Relaxed crystal structures

Eu(OH)2Br (P21/m), relaxed in r2SCAN+rVV10:
{"group": "P2_1/m", "cell": {"a": 6.14, "b": 3.837, "c": 7.041, "beta": 111.48}, "sites": [["Eu", "2e", 0.1944, 0.25, 0.3804], ["O", "2e", 0.0713, 0.25, 0.6615], ["O", "2e", 0.606, 0.25, 0.4256], ["H", "2e", 0.1901, 0.25, 0.7975], ["H", "2e", 0.6153, 0.25, 0.2913], ["Br", "2e", 0.7303, 0.25, 0.9373]]}

Eu(OH)3 (Pmn21), relaxed in r2SCAN+rVV10:
{"group": "Pmn2_1", "cell": {"a": 5.909, "b": 6.371, "c": 3.744}, "sites": [["Eu", "2a", 0, 0.1305, 0], ["O", "2a", 0, 0.4908, 0.0653], ["O", "4b", 0.2482, 0.1652, 0.5019], ["H", "2a", 0, 0.5057, 0.3227], ["H", "4b", 0.1719, 0.6965, 0.0055]]}

EuO(OH) (Pmn21), relaxed in r2SCAN+rVV10:
{"group": "Pmn2_1", "cell": {"a": 3.686, "b": 5.472, "c": 4.557}, "sites": [["Eu", "2a", 0, 0.3054, 0], ["O", "2a", 0, 0.4391, 0.489], ["O", "2a", 0, -0.0503, 0.6633], ["H", "2a", 0, 0.0839, 0.5229]]}

LuO(OH) (Pmn21), relaxed in r2SCAN+rVV10:
{"group": "Pmn2_1", "cell": {"a": 3.38, "b": 4.76, "c": 5.343}, "sites": [["Lu", "2a", 0, 0.28, 0], ["O", "2a", 0, 0.4821, 0.3594], ["O", "2a", 0, 0.0142, 0.6354], ["H", "2a", 0, 0.1834, 0.524]]}

Eu(OH)3 (P21/m), relaxed in r2SCAN+rVV10:
{"group": "P2_1/m", "cell": {"a": 3.737, "b": 5.939, "c": 6.332, "beta": 93.81}, "sites": [["Eu", "2e", 0.2618, 0.25, 0.1305], ["O", "2e", 0.3279, 0.25, 0.4936], ["O", "4f", 0.7723, 0.4978, 0.1673], ["H", "2e", 0.585, 0.25, 0.5246], ["H", "4f", 0.2404, 0.4231, 0.6942]]}

EuLuO2(OH)2 (P21/m), relaxed in r2SCAN+rVV10:
{"group": "P2_1/m", "cell": {"a": 12.243, "b": 3.621, "c": 4.278, "beta": 112.85}, "sites": [["Eu", "2e", 0.1006, 0.25, 0.3661], ["Lu", "2e", 0.5899, 0.25, 0.354], ["O", "2e", 0.0245, 0.25, 0.7829], ["O", "2e", 0.5256, 0.25, 0.7872], ["O", "2e", 0.2915, 0.25, 0.312], ["O", "2e", 0.7694, 0.25, 0.3043], ["H", "2e", 0.3061, 0.25, 0.1065], ["H", "2e", 0.771, 0.25, 0.0807]]}

EuYO2(OH)2 (P21/m), relaxed in r2SCAN+rVV10:
{"group": "P2_1/m", "cell": {"a": 12.383, "b": 3.672, "c": 4.314, "beta": 112.92}, "sites": [["Eu", "2e", 0.0981, 0.25, 0.3647], ["Y", "2e", 0.5924, 0.25, 0.3573], ["O", "2e", 0.0241, 0.25, 0.7836], ["O", "2e", 0.525, 0.25, 0.7856], ["O", "2e", 0.2864, 0.25, 0.3099], ["O", "2e", 0.7751, 0.25, 0.3065], ["H", "2e", 0.2977, 0.25, 0.1013], ["H", "2e", 0.7801, 0.25, 0.089]]}

Eu(OH)3 (P-1), relaxed in r2SCAN+rVV10:
{"group": "P-1", "cell": {"a": 3.508, "b": 5.776, "c": 6.393, "alpha": 99.61, "beta": 90.63, "gamma": 97.11}, "sites": [["Eu", "2i", 0.2217, 0.3639, 0.2265], ["O", "2i", 0.2234, 0.3838, 0.615], ["O", "2i", 0.2847, 0.6971, 0.0434], ["O", "2i", 0.327, 0.9085, 0.6985], ["H", "2i", 0.2074, 0.2366, 0.6714], ["H", "2i", 0.3129, 0.8921, 0.5457], ["H", "2i", 0.3864, 0.8446, 0.1367]]}

Eu(OH)3 (P21/m), relaxed in r2SCAN+rVV10:
{"group": "P2_1/m", "cell": {"a": 5.803, "b": 3.491, "c": 6.419, "beta": 97.98}, "sites": [["Eu", "2e", 0.135, 0.25, 0.2637], ["O", "2e", 0.1211, 0.25, 0.8838], ["O", "2e", 0.599, 0.25, 0.8104], ["O", "2e", 0.8095, 0.25, 0.4666], ["H", "2e", 0.2664, 0.25, 0.8236], ["H", "2e", 0.6052, 0.25, 0.9617], ["H", "2e", 0.6599, 0.25, 0.3799]]}
